Relaxed surfaces of Cs2Si2Ge2O9 (P-3)

Miller indices refer to the conventional cell with roughly a = 5.2 Å, c = 12.3 Å. A slab's termination, or an adsorbate's site, needn't be the most stable one. Unless it was free, the lattice is the bulk crystal's, which may come from another functional.

A (0001) slab (2 Cs, 2 Ge, 9 O and 2 Si atoms), relaxed in r2SCAN:
15
Lattice="5.1509 0 0 -2.5755 4.4608 0 0 0 26.0475" pbc="T T F"
Cs 0 2.974 8.188
O 2.575 1.487 8.54
Ge 2.575 1.487 10.238
O 1.513 0.227 10.872
O 4.198 1.197 10.872
O 2.016 3.037 10.872
Si 0 0 11.421
O 0 0 13.024
Si 0 0 14.626
O 0.56 1.423 15.176
O -1.623 3.264 15.176
O 1.063 4.234 15.176
Ge 0 2.974 15.809
O 0 2.974 17.508
Cs 2.575 1.487 17.859

A (10-10) slab (6 Cs, 6 Ge, 27 O and 6 Si atoms), relaxed in r2SCAN with the first 15 atoms held:
45
Lattice="5.1509 0 0 0 12.375 0 0 0 28.2755" pbc="T T F"
O 0.555 2.152 12.713
Cs 2.575 4.834 12.651
O 2.575 7.89 12.651
Ge 2.575 9.591 12.651
O 4.195 10.223 12.945
O 1.511 10.223 13.906
O 0 0 14.138
Si 0 1.603 14.138
Si 0 10.772 14.138
O 3.64 2.152 14.369
O 0.956 2.152 15.331
Ge 2.575 2.784 15.625
O 2.575 4.485 15.625
Cs 2.575 7.541 15.625
O 4.596 10.223 15.562
Cs 0.3 3.817 7.705
O 0.135 7.987 8.198
O 2.964 2.553 8.365
O 1.825 10.42 8.468
Ge 0.345 9.557 8.618
O 4.303 10.456 9.461
O 2.794 0.166 9.678
Si 2.57 1.805 9.685
Si 2.764 10.973 9.724
O 0.952 1.953 9.992
O 3.414 2.283 11.025
O 2.146 10.253 11.04
O 0.082 4.475 11.116
Ge 5.101 2.775 11.173
Cs 5.12 7.262 11.191
Cs 0.031 5.113 17.085
Ge 0.05 9.6 17.103
O 3.005 2.122 17.235
O 5.069 7.9 17.16
O 1.737 10.092 17.25
O 4.199 10.422 18.284
Si 2.387 1.402 18.552
Si 2.581 10.571 18.59
O 2.357 12.209 18.597
O 0.848 1.92 18.815
Ge 4.806 2.818 19.658
O 3.326 1.955 19.808
O 2.187 9.822 19.911
O 5.016 4.388 20.077
Cs 4.851 8.558 20.57

A (11-22) slab (10 Cs, 10 Ge, 45 O and 10 Si atoms), relaxed in r2SCAN with the first 37 atoms held:
75
Lattice="8.9216 0 0 0 13.4042 0 0 0 30.3347" pbc="T T F"
O 1.424 4.179 12.475
O 4.692 12.988 12.634
O 1.193 13.03 12.734
O 0 1.979 12.79
O 7.729 4.333 12.845
O 4.229 4.375 12.945
O 7.497 13.184 13.104
Cs 1.487 7.432 13.31
Si 0 0.5 13.406
O 7.435 7.11 13.444
Ge 5.948 12.813 13.859
Ge 7.435 5.539 14.098
O 5.948 11.243 14.513
Si 4.461 4.449 14.552
Cs 2.974 10.921 14.647
O 5.885 5.169 14.853
O 0.231 0.573 15.012
O 5.654 0.615 15.112
O 4.461 2.969 15.167
O 3.268 5.323 15.223
O 8.69 5.365 15.323
O 3.036 0.769 15.482
Cs 5.948 8.421 15.688
Si 4.461 1.489 15.783
O 2.974 8.099 15.822
Ge 1.487 0.399 16.237
Ge 2.974 6.529 16.475
Si 0 5.438 16.929
O 1.487 12.233 16.891
Cs 7.435 11.911 17.025
O 1.424 6.159 17.231
O 4.692 1.563 17.389
O 1.193 1.605 17.489
O 0 3.959 17.545
O 7.729 6.313 17.601
O 4.229 6.354 17.701
O 7.497 1.759 17.859
Cs 0.984 5.397 8.711
O 5.747 2.996 9.024
O 7.09 5.506 9.682
Ge 6.91 3.892 10.129
O 5.013 0.755 10.263
Si 4.958 2.36 10.342
O 8.593 3.358 10.564
O 5.559 11.478 10.595
O 3.065 12.582 10.604
O 3.436 2.899 10.666
O 2.94 5.781 10.797
Cs 5.34 7.21 10.941
Si 4.732 12.733 10.989
O 5.989 3.03 11.427
Ge 1.912 11.919 11.633
Ge 3.017 4.325 11.666
O 1.513 10.333 11.884
Cs 7.442 10.102 12.048
Si 8.917 3.461 12.171
Si 0.005 2.477 18.163
Cs 1.48 9.241 18.287
O 7.408 9.009 18.451
Ge 5.905 1.613 18.669
Ge 7.01 7.423 18.702
O 2.933 2.908 18.908
Si 4.19 6.609 19.346
Cs 3.582 12.132 19.394
O 5.982 0.157 19.538
O 5.486 3.039 19.669
O 5.857 6.761 19.731
O 3.362 7.864 19.74
O 0.329 2.58 19.77
Si 3.964 3.578 19.992
O 3.908 5.183 20.072
Ge 2.012 2.047 20.206
O 1.832 0.432 20.652
O 3.175 2.942 21.311
Cs 7.937 0.542 21.624

A (11-20) slab (8 Cs, 8 Ge, 36 O and 8 Si atoms), relaxed in r2SCAN with the first 26 atoms held:
60
Lattice="8.9216 0 0 0 12.375 0 0 0 27.1286" pbc="T T F"
O 7.497 10.223 11.721
O 0 0 12.277
Si 0 1.603 12.277
Ge 2.974 2.784 12.277
O 2.974 4.485 12.277
Cs 5.948 4.834 12.277
Cs 2.974 7.541 12.277
O 5.948 7.89 12.277
Ge 5.948 9.591 12.277
Si 0 10.772 12.277
O 1.424 2.152 12.832
O 7.729 2.152 13.233
O 4.229 2.152 13.341
O 0.231 10.223 13.788
O 5.654 10.223 13.896
O 3.036 10.223 14.297
O 4.461 0 14.852
Si 4.461 1.603 14.852
Ge 7.435 2.784 14.852
O 7.435 4.485 14.852
Cs 1.487 4.834 14.852
Cs 7.435 7.541 14.852
O 1.487 7.89 14.852
Ge 1.487 9.591 14.852
Si 4.461 10.772 14.852
O 5.885 2.152 15.407
O 4.424 2.376 8.365
Cs 2.074 3.851 8.49
O 5.68 10.004 8.859
O 7.775 4.17 8.962
Cs 7.254 7.809 9.06
O 3.088 10.754 9.238
O 1.361 8.253 9.307
Si 4.583 1.667 9.74
Si 4.726 10.855 9.739
O 4.931 0.088 9.801
Ge 1.88 9.73 9.822
Ge 7.386 2.851 9.864
O 5.935 2.317 10.585
O 3.305 2.003 10.74
O 8.721 2.147 10.735
O 1.226 10.266 11.33
O 4.641 10.289 11.311
O 3.235 2.109 15.799
O 8.742 2.086 15.817
O 4.662 10.228 16.394
O 1.156 10.372 16.388
O 7.448 10.058 16.544
Ge 2.581 2.645 17.307
Ge 5.997 9.524 17.265
O 8.452 12.287 17.327
Si 8.656 1.52 17.39
Si 8.8 10.708 17.389
O 3.1 4.122 17.821
O 1.373 1.621 17.89
Cs 6.129 4.566 18.068
O 5.608 8.205 18.166
O 7.702 2.371 18.269
Cs 2.387 8.524 18.639
O 0.037 9.999 18.763

A (2-1-11) slab (10 Cs, 10 Ge, 45 O and 10 Si atoms), relaxed in r2SCAN with the first 29 atoms held:
75
Lattice="8.9216 0 0 4.4608 12.6402 0 0 0 29.2145" pbc="T T F"
Si 4.461 12.11 12.412
Ge 2.974 0.626 12.653
O 2.974 2.292 13
Cs 5.948 2.633 13.071
O 4.692 8.127 13.127
O 5.885 12.535 13.068
O 10.115 8.105 13.233
O 12.19 12.453 13.46
Cs 2.974 5.284 13.622
O 7.497 8.023 13.625
O 8.69 12.431 13.566
O 5.948 5.626 13.693
Ge 5.948 7.291 14.04
Si 8.922 8.447 14.281
O 8.922 10.016 14.607
Si 8.922 11.585 14.934
Ge 7.435 0.102 15.174
O 7.435 1.767 15.521
Cs 1.487 2.109 15.592
O 9.153 7.602 15.648
O 10.346 12.01 15.589
O 5.654 7.58 15.754
O 7.729 11.928 15.982
Cs 7.435 4.759 16.144
O 3.036 7.498 16.147
O 4.229 11.906 16.088
O 10.409 5.101 16.215
Ge 10.409 6.766 16.561
Si 4.461 7.923 16.802
Cs 11.117 9.408 8.039
O 4.767 10.194 8.342
O 4.471 1.592 8.771
O 7.619 9.193 8.86
O 9.065 11.503 9.257
Ge 5.941 9.716 9.416
Si 4.589 0.433 9.793
Cs 2.163 3.057 9.755
O 7.872 2.842 9.861
Si 8.283 10.251 9.956
Ge 7.522 1.294 10.302
Cs 7.146 5.942 10.448
O 6.079 0.459 10.634
O 5.433 8.483 10.619
O 6.86 10.775 10.566
O 9.836 6.564 10.789
O 9.32 9.5 10.927
O 3.47 0.517 10.979
O 8.791 0.405 11.062
O 11.857 8.534 11.143
Ge 10.194 8.058 11.475
Si 4.363 8.942 11.766
O 4.382 10.549 12.022
O 4.54 9.484 17.193
Si 4.558 11.091 17.448
Ge 7.649 11.974 17.74
O 5.987 11.498 18.071
O 9.913 6.876 18.235
O 4.591 6.988 18.153
O 8.523 10.533 18.287
O 3.547 0.829 18.425
O 7.303 6.933 18.58
O 10.984 9.258 18.648
O 12.41 11.549 18.595
Cs 6.236 1.45 18.766
Ge 5.861 6.098 18.912
Si 9.56 9.782 19.258
O 5.51 4.55 19.353
Si 8.793 6.959 19.421
Cs 2.298 4.335 19.46
Ge 11.902 10.317 19.798
O 8.778 8.53 19.958
O 8.911 5.8 20.443
O 10.225 10.84 20.355
O 4.155 9.839 20.873
Cs 6.726 10.625 21.176

A (12-30) slab (14 Cs, 14 Ge, 63 O and 14 Si atoms), relaxed in r2SCAN with the first 41 atoms held:
105
Lattice="12.375 0 0 0 13.628 0 0 0 29.5514" pbc="T T F"
Cs 4.834 8.761 12.528
O 7.89 8.761 12.528
Ge 9.591 8.761 12.528
O 10.223 1.032 12.931
O 0 5.841 13.09
Si 1.603 5.841 13.09
Si 10.772 5.841 13.09
O 2.152 10.649 13.248
Ge 2.784 2.92 13.652
O 4.485 2.92 13.652
Cs 7.541 2.92 13.652
O 2.152 7.193 13.803
O 2.152 4.547 13.904
O 10.223 12.002 13.961
O 10.223 9.356 14.062
Cs 4.834 0 14.214
O 7.89 0 14.214
Ge 9.591 0 14.214
O 10.223 5.899 14.617
O 0 10.708 14.776
Si 1.603 10.708 14.776
Si 10.772 10.708 14.776
O 2.152 1.889 14.934
Ge 2.784 7.787 15.338
O 4.485 7.787 15.338
Cs 7.541 7.787 15.338
O 2.152 12.06 15.489
O 10.223 3.241 15.647
O 2.152 9.414 15.59
O 10.223 0.595 15.748
Cs 4.834 4.867 15.9
O 7.89 4.867 15.9
Ge 9.591 4.867 15.9
O 10.223 10.766 16.303
O 0 1.947 16.462
Si 1.603 1.947 16.462
Si 10.772 1.947 16.462
O 2.152 6.756 16.62
Ge 2.784 12.655 17.024
O 4.485 12.655 17.024
Cs 7.541 12.655 17.024
Cs 2.521 12.305 7.946
Cs 0.24 2.382 7.986
O 1.814 9.621 8.163
O 12.029 13.127 8.18
O 2.05 5.609 8.74
O 10.17 8.444 8.918
O 9.799 11.166 9.097
Ge 11.12 12.298 9.292
Cs 9.139 6.147 9.58
Si 1.21 9.579 9.6
O 12.063 10.419 9.642
Si 10.494 9.746 9.682
O 2.015 1.189 9.806
Cs 3.738 3.675 10.009
Ge 1.208 6.301 10.011
O 12.059 5.167 10.179
O 0.9 8.055 10.233
O 2.094 10.584 10.575
O 10.435 13.322 10.6
O 10.991 2.336 10.712
Si 1.759 0.875 11.333
O 10.221 9.811 11.291
Ge 11.74 3.856 11.363
Si 11.06 0.877 11.541
O 2.08 5.834 11.538
Cs 7.625 11.692 11.645
O 0.22 0.539 11.791
O 4.585 11.4 11.861
Ge 2.89 11.484 11.877
O 2.57 13.229 11.94
O 2.113 2.284 12.155
O 10.321 4.486 12.278
O 10.227 7.113 12.255
O 2.09 3.365 17.162
O 2.16 0.679 17.283
O 10.267 5.538 17.349
O 10.43 8.239 17.517
O 7.971 9.737 17.597
Cs 5.16 9.731 17.733
Ge 9.662 9.817 17.71
O 10.3 2.054 18.035
O 10.142 12.996 17.986
Si 1.569 6.813 18.131
O 2.167 11.54 18.249
O 0.006 6.665 18.252
Si 10.745 6.821 18.269
Ge 2.792 3.943 18.631
O 2.092 8.162 18.845
O 2.282 5.547 18.939
Ge 9.505 0.74 18.99
O 7.892 1.189 19.165
O 10.287 10.662 19.16
O 4.102 3.261 19.337
Si 10.761 12.215 19.288
O 12.348 12.312 19.449
Cs 8.388 4.305 19.555
O 10.081 6.634 19.689
Si 1.507 11.918 19.723
Cs 4.964 0.463 20.037
Ge 2.621 9.27 20.065
O 1.398 10.397 20.445
O 10.139 13.339 20.361
O 4.199 9.209 20.493
O 2.392 12.955 20.495
